Relaxed point defects in Ho2TeSiO4 (Pbcm)

Each is one defect in a periodic cell, named by the atoms that it adds and removes. Nearby atoms may have rearranged, and its site needn't be the most stable one. Unless it was free, the lattice is the bulk crystal's, which may come from another functional.

Te in place of one Ho atom (Ho31O64Si16Te17, charge -1), loosely relaxed in r2SCAN:
128
Lattice="0 6.9335 -10.9916 0 6.9335 10.9916 12.1403 6.9335 0" pbc="T T T"
Te 1.127 7.224 -8.239
Te 2.413 9.703 -8.241
Ho 5.453 10.543 -8.242
Te 9.71 13.173 -8.24
O 5.724 8.742 -6.781
O 6.395 12.195 -6.807
O 0.36 4.959 -6.65
O 11.783 15.891 -6.622
O 7.74 14.337 -5.858
O 4.399 10.864 -5.83
O 10.363 10.87 -5.731
Ho 2.303 5.227 -5.484
Si 6.742 8.668 -5.486
Si 5.372 12.124 -5.512
Ho 8.429 12.141 -5.483
Ho 9.812 15.624 -5.482
O 1.752 7.451 -5.417
Si 0.695 8.682 -5.406
Si 11.433 12.064 -5.435
Ho 3.686 8.724 -5.278
O 4.395 6.471 -5.11
O 7.704 9.926 -5.131
O 10.523 13.385 -5.124
O 1.669 9.955 -5.039
O 5.747 8.578 -4.167
O 6.384 12.057 -4.204
O 0.303 5.098 -4.115
O 11.802 15.537 -4.103
Ho 0.658 3.26 -2.763
Te 3.609 4.156 -2.76
Ho 5.42 13.655 -2.766
Te 8.545 14.576 -2.75
Ho 5.417 6.722 -2.727
Te 8.544 7.641 -2.745
Ho 0.657 10.193 -2.735
Ho 6.743 10.2 -2.73
Te 3.605 11.09 -2.743
Te 9.611 11.131 -2.718
Ho 11.458 13.677 -2.737
Te 2.504 7.598 -2.581
O 11.805 8.604 -1.394
O 0.302 12.031 -1.381
O 0.287 5.129 -1.298
O 6.384 5.123 -1.292
O 5.746 8.576 -1.285
O 6.393 12.058 -1.29
O 5.747 15.514 -1.326
O 11.805 15.546 -1.278
O 1.671 3.021 -0.457
O 10.522 6.454 -0.369
O 1.686 9.908 -0.357
O 4.396 13.402 -0.393
O 10.472 13.433 -0.352
O 7.707 16.861 -0.361
O 4.41 6.458 -0.299
O 7.715 9.926 -0.34
Ho 3.685 15.656 -0.213
Si 0.696 1.748 -0.09
Ho 2.322 5.261 -0.094
O 1.752 14.383 -0.073
Si 11.434 19.001 -0.06
Si 5.372 5.188 0.015
Ho 8.431 5.211 -0.01
Si 0.68 8.686 0.022
Ho 3.719 8.696 0.002
Si 6.766 8.656 0.012
Ho 9.812 8.694 -0.016
Si 11.41 12.149 0.002
Ho 2.306 12.158 -0.018
Si 5.361 12.153 -0.002
Ho 8.408 12.155 -0.014
Si 6.743 15.604 -0.007
Ho 9.768 15.616 0.003
O 10.365 17.807 0.242
O 4.397 3.929 0.332
O 10.364 10.95 0.32
O 1.616 7.412 0.418
O 7.743 7.406 0.364
O 4.407 10.887 0.364
O 7.723 14.358 0.358
O 11.782 8.961 1.123
O 0.364 11.897 1.153
O 0.293 5.256 1.292
O 6.394 5.261 1.31
O 5.748 8.719 1.314
O 6.36 12.25 1.315
O 5.725 15.676 1.286
O 11.793 15.718 1.31
Te 3.468 5.983 2.749
Ho 0.631 7.116 2.747
Ho 6.791 7.095 2.749
Te 2.553 9.597 2.748
Te 8.545 9.697 2.749
Ho 5.45 10.55 2.75
Ho 11.463 10.565 2.747
Te 3.641 13.149 2.74
Ho 6.779 14.1 2.749
Ho 11.531 17.568 2.745
Te 9.656 13.174 2.75
Te 8.547 16.648 2.751
O 0.293 5.256 4.205
O 5.746 8.72 4.184
O 6.36 12.25 4.18
O 11.793 15.719 4.184
O 1.615 7.413 5.078
O 4.407 10.889 5.128
O 7.721 14.356 5.139
O 10.366 10.947 5.179
Si 0.68 8.687 5.472
Ho 3.718 8.698 5.497
Si 6.764 8.655 5.486
Si 11.41 12.147 5.495
Si 5.36 12.155 5.496
Ho 8.407 12.151 5.507
Ho 9.768 15.613 5.489
Ho 2.322 5.26 5.587
O 4.41 6.459 5.792
O 7.713 9.925 5.839
O 1.685 9.909 5.853
O 10.473 13.431 5.852
O 0.288 5.128 6.794
O 5.744 8.576 6.783
O 6.391 12.059 6.785
O 11.805 15.545 6.772
Te 2.509 7.599 8.076
Ho 6.744 10.199 8.226
Te 9.611 11.132 8.217
Ho 11.46 13.677 8.23

Te in place of one Ho atom (Ho31O64Si16Te17, charge -3), loosely relaxed in r2SCAN:
128
Lattice="0 6.9335 -10.9916 0 6.9335 10.9916 12.1403 6.9335 0" pbc="T T T"
Te 2.442 9.72 -8.355
Ho 5.435 10.616 -8.352
Ho 0.562 7.05 -8.316
Te 9.678 13.176 -8.226
O 0.326 5.265 -6.787
O 5.748 8.752 -6.813
O 6.416 12.231 -6.786
O 11.799 15.679 -6.816
O 1.68 7.419 -5.884
O 4.408 10.883 -5.869
O 10.472 10.872 -5.824
O 7.741 14.353 -5.841
Ho 2.352 5.2 -5.495
Si 0.71 8.681 -5.55
Ho 3.732 8.664 -5.533
Si 6.765 8.665 -5.52
Si 5.387 12.133 -5.497
Ho 8.431 12.135 -5.493
Si 11.448 12.131 -5.498
Ho 9.807 15.62 -5.495
O 1.719 9.935 -5.311
O 4.401 6.46 -5.179
O 7.742 9.917 -5.155
O 10.482 13.397 -5.161
O 0.326 5.127 -4.208
O 5.744 8.58 -4.224
O 6.415 12.036 -4.206
O 11.856 15.573 -4.231
Te 8.538 7.627 -2.797
Te 2.519 7.697 -2.816
Ho 6.769 10.181 -2.777
Te 3.596 11.082 -2.789
Te 9.676 11.098 -2.759
Ho 11.497 13.727 -2.751
Te 8.593 14.568 -2.768
Ho 0.559 3.351 -2.671
Te 3.553 4.197 -2.706
Ho 5.406 6.734 -2.731
Ho 0.666 10.224 -2.689
Ho 5.431 13.65 -2.644
O 0.417 5.438 -1.433
O 11.683 8.535 -1.369
O 5.887 15.475 -1.375
O 6.455 5.148 -1.283
O 5.782 8.624 -1.315
O 6.526 11.947 -1.333
O 0.314 11.996 -1.314
O 11.842 15.54 -1.29
O 4.531 13.189 -0.541
O 10.393 6.418 -0.389
O 4.505 6.548 -0.381
O 1.722 9.916 -0.359
O 10.53 13.309 -0.367
O 0.643 3.471 -0.334
O 7.779 9.907 -0.325
O 7.772 16.845 -0.35
Si 11.593 11.98 -0.101
Ho 2.41 12.321 -0.113
Si 0.53 1.735 -0.003
Te 3.001 1.73 -0.004
Ho 8.538 5.155 0.027
Si 5.485 5.323 0.041
Si 0.746 8.661 -0.003
Ho 3.723 8.668 -0.008
Si 6.784 8.664 -0.002
Ho 9.744 8.666 -0.004
Si 5.486 12.012 -0.042
Ho 8.534 12.172 -0.016
Si 6.753 15.599 -0.002
Ho 9.823 15.593 -0.002
Ho 2.409 5.019 0.112
Si 11.599 19.233 0.102
O 1.729 7.412 0.348
O 7.781 7.423 0.319
O 0.638 13.863 0.33
O 7.773 14.352 0.344
O 4.507 10.785 0.38
O 10.397 10.918 0.389
O 10.541 17.899 0.376
O 4.53 4.144 0.54
O 0.313 5.346 1.311
O 6.524 5.388 1.333
O 5.782 8.706 1.31
O 6.455 12.187 1.283
O 11.844 15.651 1.285
O 11.683 8.799 1.364
O 0.43 11.9 1.43
O 5.887 15.721 1.371
Ho 0.671 7.111 2.698
Ho 5.409 10.597 2.727
Ho 11.432 10.627 2.694
Te 3.56 13.136 2.708
Ho 6.739 14.087 2.692
Ho 11.498 17.475 2.732
Te 3.595 6.248 2.793
Ho 6.773 7.154 2.777
Te 2.52 9.631 2.803
Te 8.537 9.705 2.787
Te 9.669 13.199 2.775
Te 8.594 16.629 2.757
O 0.35 5.306 4.2
O 5.745 8.755 4.22
O 6.387 12.205 4.195
O 11.854 15.637 4.225
O 10.489 10.89 5.125
O 7.735 14.341 5.126
O 4.399 10.873 5.178
O 1.708 7.399 5.293
Ho 2.374 5.202 5.501
Si 0.709 8.659 5.543
Ho 3.731 8.669 5.522
Si 6.766 8.672 5.518
Si 5.376 12.133 5.495
Ho 8.423 12.135 5.499
Si 11.472 12.131 5.495
Ho 9.806 15.584 5.485
O 4.409 6.45 5.87
O 1.689 9.915 5.871
O 7.739 9.928 5.859
O 10.497 13.379 5.871
O 0.35 5.085 6.79
O 5.747 8.585 6.81
O 6.386 12.059 6.797
O 11.798 15.533 6.809
Te 9.667 11.072 8.224
Te 2.437 7.614 8.342
Ho 6.736 10.181 8.302
Ho 11.431 13.641 8.289

Te in place of one Ho atom (Ho31O64Si16Te17, charge -5), loosely relaxed in r2SCAN:
128
Lattice="0 6.9335 -10.9916 0 6.9335 10.9916 12.1403 6.9335 0" pbc="T T T"
Ho 0.627 7.122 -8.332
Ho 5.408 10.594 -8.327
Te 9.7 13.191 -8.227
Te 2.374 9.98 -7.989
O 0.329 5.301 -6.782
O 5.732 8.738 -6.803
O 6.455 12.217 -6.792
O 11.788 15.67 -6.752
O 1.686 7.432 -5.82
O 4.475 10.875 -5.836
O 10.468 10.887 -5.832
O 7.734 14.355 -5.833
Ho 2.35 5.201 -5.49
Si 0.683 8.661 -5.471
Si 6.75 8.656 -5.516
Si 5.426 12.138 -5.497
Ho 8.444 12.133 -5.497
Si 11.452 12.138 -5.494
Ho 9.792 15.609 -5.47
Ho 3.705 8.713 -5.428
O 4.384 6.463 -5.17
O 7.728 9.91 -5.156
O 10.462 13.383 -5.156
O 1.624 9.911 -5.011
O 0.327 5.109 -4.206
O 5.751 8.56 -4.207
O 6.451 12.06 -4.201
O 11.795 15.5 -4.179
Te 2.519 7.636 -2.751
Te 8.539 7.626 -2.795
Ho 6.775 10.182 -2.775
Te 3.671 11.015 -2.788
Te 9.686 11.067 -2.766
Te 8.585 14.553 -2.753
Ho 0.615 3.282 -2.664
Te 3.566 4.145 -2.687
Ho 5.405 6.721 -2.697
Ho 0.693 10.2 -2.719
Ho 11.486 13.694 -2.705
Ho 5.391 13.66 -2.645
O 0.421 5.384 -1.447
O 11.698 8.542 -1.379
O 5.899 15.474 -1.368
O 6.482 5.125 -1.281
O 5.799 8.626 -1.312
O 6.552 11.943 -1.328
O 0.305 11.984 -1.34
O 11.834 15.544 -1.279
O 4.562 13.184 -0.549
O 10.392 6.419 -0.404
O 4.575 6.547 -0.391
O 1.725 9.928 -0.381
O 10.56 13.295 -0.376
O 0.618 3.465 -0.282
O 7.795 9.909 -0.315
O 7.785 16.838 -0.334
Ho 2.427 12.466 -0.205
Si 11.629 11.954 -0.092
Si 0.564 1.72 -0.003
Te 2.952 1.71 0.031
Ho 8.557 5.158 0.029
Ho 3.706 8.638 0.035
Si 0.74 8.696 0.008
Si 6.794 8.667 0
Ho 9.764 8.667 -0.001
Si 5.506 11.998 -0.044
Ho 8.555 12.177 -0.028
Si 6.76 15.595 0.007
Ho 9.831 15.601 0.007
Si 5.524 5.317 0.052
Si 11.621 19.25 0.091
Ho 2.459 4.719 0.246
O 7.796 7.427 0.317
O 0.603 13.838 0.284
O 7.788 14.353 0.343
O 1.705 7.458 0.415
O 4.55 10.768 0.395
O 10.401 10.915 0.391
O 10.547 17.916 0.378
O 4.607 4.106 0.551
O 0.32 5.336 1.334
O 6.566 5.387 1.337
O 5.805 8.707 1.319
O 6.468 12.196 1.286
O 11.825 15.692 1.291
O 11.703 8.78 1.377
O 0.441 11.912 1.426
O 5.903 15.706 1.385
Ho 0.699 7.139 2.696
Ho 5.409 10.604 2.714
Ho 11.453 10.63 2.713
Te 3.569 13.178 2.705
Ho 6.732 14.084 2.701
Ho 11.485 17.514 2.718
Te 3.669 6.312 2.754
Ho 6.787 7.151 2.776
Te 2.523 9.695 2.791
Te 8.542 9.714 2.797
Te 9.65 13.192 2.758
Te 8.586 16.652 2.764
O 0.272 5.335 4.198
O 5.749 8.768 4.216
O 6.373 12.2 4.205
O 11.795 15.699 4.181
O 1.629 7.424 5.016
O 10.438 10.885 5.129
O 7.724 14.338 5.121
O 4.385 10.869 5.196
Ho 2.343 5.21 5.494
Ho 3.704 8.636 5.475
Si 0.681 8.667 5.474
Si 6.75 8.671 5.523
Si 5.355 12.134 5.505
Ho 8.4 12.13 5.498
Si 11.417 12.135 5.49
Ho 9.791 15.59 5.473
O 4.463 6.464 5.817
O 1.673 9.903 5.843
O 7.723 9.923 5.875
O 10.431 13.377 5.857
O 0.272 5.071 6.783
O 5.736 8.584 6.813
O 6.376 12.062 6.8
O 11.781 15.519 6.752
Te 2.367 7.341 8.006
Te 9.645 11.062 8.229
Ho 6.728 10.171 8.303
Ho 11.448 13.632 8.275

Te in place of one Ho atom (Ho31O64Si16Te17, charge +2, atomic moments summing to 0.6 μB), loosely relaxed in r2SCAN:
128
Lattice="0 6.9335 -10.9916 0 6.9335 10.9916 12.1403 6.9335 0" pbc="T T T"
Te 1.195 7.406 -8.244
Te 2.458 9.977 -8.243
Ho 5.524 10.567 -8.244
Te 9.547 12.877 -8.243
O 5.744 8.765 -6.803
O 6.379 12.212 -6.785
O 0.4 5.063 -6.664
O 11.769 15.856 -6.735
O 1.645 7.475 -5.935
O 4.398 10.876 -5.822
O 7.755 14.339 -5.839
O 10.409 10.875 -5.725
Si 0.654 8.723 -5.486
Si 6.757 8.682 -5.496
Si 5.365 12.136 -5.486
Si 11.449 12.09 -5.451
Ho 2.32 5.199 -5.398
Ho 3.727 8.755 -5.371
Ho 8.432 12.178 -5.376
Ho 9.779 15.665 -5.429
O 4.385 6.468 -5.163
O 10.509 13.396 -5.158
O 1.672 9.93 -5.088
O 7.72 9.935 -5.127
O 5.737 8.582 -4.197
O 6.377 12.06 -4.18
O 11.807 15.52 -4.174
O 0.305 5.11 -4.12
Te 3.609 4.094 -2.755
Ho 5.41 6.711 -2.761
Te 2.454 7.547 -2.795
Te 8.522 7.596 -2.755
Ho 0.649 3.25 -2.747
Ho 0.647 10.184 -2.75
Ho 6.733 10.188 -2.726
Te 3.609 11.028 -2.74
Te 9.639 11.066 -2.692
Ho 5.41 13.645 -2.736
Ho 11.446 13.657 -2.738
Te 8.522 14.531 -2.739
O 0.305 12.044 -1.375
O 0.291 5.113 -1.292
O 6.377 5.127 -1.317
O 5.743 8.564 -1.304
O 11.808 8.588 -1.323
O 6.381 12.063 -1.273
O 5.738 15.516 -1.298
O 11.812 15.527 -1.309
O 1.673 2.997 -0.407
O 1.689 9.903 -0.398
O 10.464 13.43 -0.371
O 7.721 16.87 -0.366
O 4.382 6.457 -0.348
O 10.509 6.463 -0.336
O 7.698 9.928 -0.337
O 4.384 13.402 -0.332
Ho 8.432 5.248 -0.122
Ho 2.321 5.262 -0.109
Ho 3.716 8.705 -0.093
Ho 9.779 8.733 -0.068
Ho 2.32 12.132 -0.097
Ho 3.726 15.689 -0.125
Si 0.654 1.79 -0.01
Si 5.365 5.202 -0.011
Si 6.759 8.643 0.002
Si 0.7 8.664 -0.019
Si 5.356 12.144 0.02
Ho 8.408 12.184 -0.03
Si 11.411 12.162 0.004
Si 6.757 15.617 0.001
Ho 9.79 15.644 -0.025
Si 11.448 19.024 -0.044
O 10.407 17.809 0.23
O 4.397 3.942 0.326
O 1.679 7.41 0.31
O 7.757 7.408 0.345
O 4.386 10.886 0.374
O 10.386 10.952 0.371
O 1.645 14.41 0.437
O 7.727 14.373 0.392
O 11.769 8.923 1.238
O 0.4 11.995 1.169
O 0.289 5.304 1.294
O 6.379 5.279 1.289
O 5.729 8.689 1.295
O 6.347 12.232 1.341
O 5.743 15.699 1.307
O 11.843 15.697 1.288
Te 3.429 5.969 2.747
Ho 0.604 7.108 2.75
Ho 6.736 7.074 2.749
Te 8.571 9.553 2.749
Ho 5.476 10.491 2.748
Ho 11.391 10.628 2.748
Te 9.624 13.229 2.748
Ho 6.751 14.073 2.747
Ho 11.707 17.549 2.749
Te 2.613 9.501 2.75
Te 3.581 13.122 2.75
Te 8.668 16.719 2.751
O 0.289 5.303 4.202
O 5.729 8.69 4.201
O 6.347 12.232 4.154
O 11.842 15.698 4.208
O 4.387 10.886 5.122
O 10.387 10.95 5.126
O 7.727 14.371 5.106
O 1.677 7.41 5.184
Si 6.758 8.642 5.495
Si 0.7 8.664 5.514
Si 5.356 12.144 5.476
Ho 8.407 12.182 5.523
Si 11.411 12.161 5.493
Ho 9.791 15.643 5.522
Ho 2.321 5.261 5.605
Ho 3.716 8.705 5.587
O 4.383 6.457 5.843
O 7.698 9.927 5.835
O 1.688 9.903 5.895
O 10.465 13.43 5.868
O 0.291 5.112 6.789
O 5.742 8.564 6.8
O 6.382 12.062 6.768
O 11.812 15.528 6.805
Ho 6.733 10.189 8.22
Te 9.637 11.067 8.187
Ho 11.447 13.657 8.233
Te 2.454 7.544 8.289

Te in place of one Ho atom (Ho31O64Si16Te17, charge -2, atomic moments summing to 0.7 μB), loosely relaxed in r2SCAN:
128
Lattice="0 6.9335 -10.9916 0 6.9335 10.9916 12.1403 6.9335 0" pbc="T T T"
Ho 0.532 7.047 -8.389
Te 2.468 9.732 -8.332
Ho 5.435 10.628 -8.324
Te 9.659 13.128 -8.242
O 0.327 5.261 -6.791
O 5.744 8.744 -6.797
O 6.415 12.232 -6.789
O 11.807 15.67 -6.844
O 1.702 7.42 -5.872
O 4.412 10.89 -5.874
O 7.735 14.359 -5.867
O 10.488 10.866 -5.822
Si 0.711 8.669 -5.576
Ho 2.349 5.209 -5.487
Ho 3.729 8.68 -5.49
Si 6.764 8.655 -5.508
Si 5.388 12.139 -5.497
Ho 8.429 12.132 -5.495
Si 11.455 12.134 -5.495
Ho 9.803 15.621 -5.52
O 1.69 9.938 -5.289
O 4.383 6.463 -5.199
O 10.48 13.396 -5.17
O 7.736 9.909 -5.128
O 11.849 15.55 -4.257
O 0.327 5.148 -4.198
O 5.751 8.564 -4.204
O 6.413 12.039 -4.205
Te 8.568 7.641 -2.76
Te 2.514 7.661 -2.788
Ho 0.657 10.193 -2.762
Ho 6.783 10.179 -2.778
Te 3.593 11.046 -2.807
Te 9.663 11.121 -2.754
Ho 11.483 13.732 -2.801
Te 8.592 14.59 -2.787
Te 3.565 4.181 -2.664
Ho 5.415 6.739 -2.721
Ho 5.425 13.65 -2.665
Ho 0.547 3.338 -2.616
O 0.303 5.406 -1.359
O 5.9 15.456 -1.384
O 6.425 5.155 -1.277
O 11.753 8.511 -1.328
O 5.805 8.62 -1.306
O 0.29 11.943 -1.312
O 6.491 11.949 -1.327
O 11.838 15.539 -1.3
O 4.462 13.173 -0.556
O 0.995 3.345 -0.406
O 4.478 6.556 -0.38
O 7.746 16.859 -0.352
O 10.457 6.383 -0.344
O 1.718 9.912 -0.342
O 7.81 9.918 -0.324
O 10.421 13.428 -0.302
Ho 2.343 12.18 -0.105
Si 0.701 1.717 -0.006
Ho 8.466 5.194 -0.025
Si 5.442 5.321 0.044
Si 0.723 8.669 -0.001
Ho 3.732 8.664 0.007
Si 6.821 8.67 -0.002
Ho 9.833 8.671 -0.009
Si 5.439 12.014 -0.047
Ho 8.465 12.149 0.005
Si 11.466 12.196 -0.034
Si 6.746 15.603 0
Ho 9.771 15.607 -0.003
Si 11.464 19.007 0.032
Ho 2.357 5.145 0.085
Te 3.249 15.566 0.086
O 1.707 7.418 0.347
O 7.815 7.426 0.32
O 10.469 10.946 0.328
O 7.749 14.347 0.347
O 10.409 17.779 0.291
O 4.483 10.772 0.373
O 0.927 13.944 0.376
O 4.471 4.158 0.551
O 0.299 5.37 1.304
O 6.496 5.392 1.321
O 5.809 8.714 1.306
O 11.765 8.825 1.321
O 6.425 12.185 1.272
O 11.837 15.669 1.297
O 0.294 11.905 1.363
O 5.915 15.75 1.393
Te 3.55 13.153 2.63
Ho 0.668 7.139 2.746
Ho 5.416 10.593 2.716
Ho 11.469 10.616 2.688
Ho 6.746 14.096 2.699
Te 3.588 6.279 2.797
Ho 6.78 7.157 2.777
Te 2.519 9.681 2.797
Te 8.566 9.71 2.756
Te 9.652 13.164 2.783
Te 8.593 16.626 2.789
Ho 11.484 17.461 2.811
O 0.352 5.305 4.195
O 5.75 8.774 4.203
O 6.374 12.205 4.183
O 11.848 15.642 4.251
O 10.502 10.879 5.126
O 7.739 14.334 5.148
O 4.38 10.887 5.18
O 1.699 7.405 5.28
Ho 2.372 5.215 5.503
Ho 3.726 8.675 5.514
Si 6.764 8.679 5.505
Si 5.369 12.14 5.49
Ho 8.422 12.131 5.492
Si 11.469 12.134 5.49
Ho 9.803 15.575 5.524
Si 0.709 8.663 5.57
O 7.74 9.933 5.836
O 4.414 6.457 5.872
O 1.687 9.92 5.877
O 10.492 13.382 5.851
O 0.346 5.1 6.789
O 5.746 8.594 6.797
O 6.377 12.07 6.794
O 11.805 15.519 6.838
Te 9.647 11.089 8.191
Ho 6.736 10.174 8.292
Ho 11.468 13.645 8.304
Te 2.459 7.62 8.359

Te in place of one Ho atom (Ho31O64Si16Te17, charge -4, atomic moments summing to 0.7 μB), loosely relaxed in r2SCAN:
128
Lattice="0 6.9335 -10.9916 0 6.9335 10.9916 12.1403 6.9335 0" pbc="T T T"
Ho 0.592 7.076 -8.32
Ho 5.418 10.605 -8.338
Te 2.391 9.854 -8.163
Te 9.688 13.185 -8.226
O 0.323 5.285 -6.78
O 5.737 8.746 -6.803
O 6.431 12.222 -6.787
O 11.79 15.667 -6.777
O 4.431 10.882 -5.854
O 1.685 7.427 -5.847
O 10.468 10.877 -5.827
O 7.734 14.351 -5.835
Ho 2.35 5.2 -5.495
Si 0.69 8.665 -5.501
Ho 3.715 8.692 -5.469
Si 6.754 8.658 -5.514
Si 5.399 12.137 -5.496
Ho 8.432 12.129 -5.495
Si 11.445 12.133 -5.492
Ho 9.795 15.608 -5.476
O 4.389 6.463 -5.176
O 10.462 13.385 -5.159
O 1.653 9.922 -5.119
O 7.732 9.911 -5.149
O 0.323 5.119 -4.204
O 5.747 8.567 -4.209
O 6.426 12.049 -4.203
O 11.816 15.521 -4.198
Te 8.538 7.624 -2.79
Te 2.528 7.665 -2.774
Ho 6.769 10.182 -2.774
Te 3.64 11.04 -2.793
Te 9.682 11.083 -2.76
Te 8.59 14.555 -2.754
Ho 0.586 3.315 -2.673
Te 3.552 4.165 -2.697
Ho 5.405 6.726 -2.707
Ho 0.688 10.208 -2.725
Ho 11.495 13.709 -2.714
Ho 5.407 13.655 -2.637
O 0.428 5.406 -1.434
O 11.7 8.535 -1.372
O 5.898 15.474 -1.367
O 6.474 5.135 -1.282
O 5.792 8.626 -1.308
O 6.538 11.945 -1.328
O 0.312 11.979 -1.326
O 11.845 15.549 -1.282
O 4.54 13.179 -0.543
O 10.402 6.419 -0.394
O 4.546 6.544 -0.39
O 1.735 9.926 -0.357
O 10.552 13.3 -0.373
O 0.637 3.462 -0.307
O 7.79 9.912 -0.314
O 7.784 16.843 -0.338
Ho 2.421 12.355 -0.153
Si 11.616 11.965 -0.092
Si 0.558 1.72 -0.001
Te 3.005 1.738 0.002
Ho 8.551 5.161 0.024
Si 5.512 5.319 0.047
Ho 3.716 8.641 0.031
Si 0.748 8.683 0.006
Si 6.793 8.669 0.003
Ho 9.76 8.67 -0.004
Si 5.495 12.002 -0.04
Ho 8.547 12.177 -0.024
Si 6.761 15.598 0.006
Ho 9.831 15.606 0.001
Si 11.613 19.236 0.095
Ho 2.437 4.854 0.176
O 7.794 7.429 0.32
O 0.641 13.845 0.307
O 7.785 14.353 0.349
O 1.717 7.435 0.387
O 4.526 10.774 0.39
O 10.403 10.915 0.394
O 10.541 17.905 0.377
O 4.577 4.126 0.547
O 0.32 5.338 1.327
O 6.552 5.389 1.335
O 5.796 8.707 1.318
O 6.461 12.19 1.286
O 11.837 15.674 1.29
O 11.7 8.78 1.37
O 0.429 11.906 1.433
O 5.899 15.715 1.382
Ho 0.695 7.127 2.703
Ho 5.403 10.603 2.725
Ho 11.45 10.625 2.708
Te 3.555 13.16 2.701
Ho 6.732 14.085 2.698
Ho 11.49 17.49 2.731
Te 3.64 6.288 2.764
Ho 6.776 7.151 2.78
Te 2.53 9.672 2.805
Te 8.538 9.707 2.797
Te 9.659 13.2 2.765
Te 8.588 16.634 2.767
O 0.309 5.316 4.2
O 5.745 8.761 4.221
O 6.378 12.203 4.201
O 11.816 15.671 4.201
O 1.661 7.411 5.127
O 10.463 10.883 5.129
O 7.727 14.338 5.126
O 4.391 10.873 5.188
Ho 2.355 5.205 5.49
Si 0.689 8.661 5.505
Ho 3.713 8.653 5.506
Si 6.754 8.668 5.524
Si 5.364 12.135 5.502
Ho 8.409 12.127 5.496
Si 11.441 12.132 5.492
Ho 9.795 15.583 5.482
O 4.426 6.458 5.84
O 1.673 9.906 5.864
O 7.726 9.922 5.874
O 10.456 13.375 5.86
O 0.308 5.087 6.786
O 5.739 8.579 6.815
O 6.381 12.063 6.799
O 11.786 15.519 6.779
Te 2.389 7.476 8.182
Te 9.657 11.065 8.226
Ho 6.733 10.174 8.302
Ho 11.447 13.633 8.282

Te in place of one Si atom (Ho32O64Si15Te17, charge +2), loosely relaxed in r2SCAN:
128
Lattice="0 6.9335 -10.9916 0 6.9335 10.9916 12.1403 6.9335 0" pbc="T T T"
Ho 5.334 10.629 -8.277
Te 9.279 12.417 -8.252
Ho 0.623 7.084 -8.161
Te 2.384 9.741 -8.244
O 0.308 5.261 -6.793
O 5.762 8.808 -6.833
O 6.357 12.169 -6.797
O 11.762 15.68 -6.709
O 4.342 10.867 -5.857
O 7.748 14.336 -5.871
O 1.648 7.408 -5.849
O 10.482 10.859 -5.754
Ho 2.371 5.215 -5.518
Ho 3.704 8.681 -5.46
Si 6.764 8.709 -5.518
Si 5.346 12.102 -5.503
Si 11.435 12.135 -5.484
Si 0.673 8.648 -5.443
Ho 9.774 15.67 -5.365
Ho 8.402 12.208 -5.303
O 4.419 6.49 -5.205
O 7.753 9.953 -5.167
O 10.451 13.411 -5.246
O 1.646 9.91 -5.112
O 0.327 5.158 -4.194
O 5.743 8.617 -4.22
O 6.356 12.027 -4.188
O 11.812 15.493 -4.133
Te 3.679 4.188 -2.893
Ho 0.75 3.258 -2.808
Ho 5.425 6.741 -2.777
Ho 5.389 13.637 -2.757
Te 8.547 14.504 -2.755
Te 2.477 7.597 -2.747
Te 8.538 7.582 -2.721
Ho 0.677 10.198 -2.729
Ho 6.722 10.186 -2.725
Te 3.601 11.051 -2.736
Te 9.668 11.052 -2.713
Ho 11.504 13.632 -2.699
O 6.407 5.093 -1.35
O 0.329 5.061 -1.252
O 5.757 8.59 -1.299
O 11.758 8.691 -1.293
O 6.406 12.041 -1.306
O 0.334 12.101 -1.287
O 11.845 15.502 -1.307
O 5.784 15.555 -1.315
O 2.057 3.052 -0.759
O 4.451 6.458 -0.41
O 1.658 9.956 -0.361
O 4.431 13.397 -0.385
O 10.491 13.379 -0.377
O 10.435 6.435 -0.34
O 7.723 9.926 -0.323
O 7.802 16.877 -0.319
Ho 2.437 5.301 -0.162
Ho 8.415 5.253 -0.211
Ho 3.729 8.72 -0.055
Ho 2.353 12.2 -0.055
Ho 3.786 15.624 -0.103
Ho 9.834 15.64 -0.103
Si 5.399 5.183 -0.041
Si 0.728 8.667 -0.011
Si 6.75 8.669 0.02
Ho 9.717 8.655 0.024
Si 5.383 12.129 -0.011
Ho 8.421 12.17 -0.028
Si 6.8 15.637 -0.013
Si 11.45 19.077 0.013
Si 11.453 12.135 0.052
Te 0.651 2.218 0.33
O 4.408 3.949 0.307
O 1.73 7.435 0.317
O 7.741 14.367 0.344
O 10.526 17.777 0.283
O 7.727 7.411 0.394
O 4.39 10.898 0.352
O 1.662 14.472 0.431
O 10.44 10.911 0.468
O 6.389 5.246 1.268
O 0.318 5.323 1.344
O 5.714 8.746 1.298
O 0.325 12.241 1.312
O 6.398 12.217 1.288
O 11.863 15.641 1.288
O 5.785 15.741 1.293
O 11.363 8.308 1.606
Te 3.582 6.202 2.714
Ho 6.645 7.093 2.74
Te 3.566 13.186 2.711
Te 9.564 13.357 2.737
Ho 6.588 14.043 2.723
Ho 11.717 17.441 2.734
Ho 0.712 7.099 2.752
Te 8.529 9.635 2.804
Te 2.532 9.668 2.754
Ho 5.416 10.592 2.761
Te 8.877 16.429 2.759
Ho 11.392 10.583 2.874
O 0.303 5.32 4.215
O 5.713 8.712 4.198
O 6.408 12.245 4.167
O 11.848 15.66 4.215
O 1.708 7.413 5.146
O 4.44 10.891 5.071
O 10.454 10.944 5.087
O 7.733 14.388 5.14
Si 0.716 8.648 5.506
Si 6.756 8.644 5.473
Ho 3.728 8.674 5.53
Si 5.387 12.157 5.466
Ho 8.411 12.21 5.497
Si 11.438 12.181 5.521
Ho 2.346 5.234 5.561
Ho 9.812 15.67 5.647
O 4.392 6.436 5.846
O 1.666 9.925 5.865
O 7.693 9.919 5.876
O 10.454 13.421 5.872
O 6.429 12.096 6.749
O 0.317 5.132 6.812
O 5.749 8.538 6.783
O 11.853 15.497 6.819
Te 2.478 7.557 8.237
Ho 6.719 10.186 8.153
Te 9.679 11.036 8.182
Ho 11.507 13.692 8.3
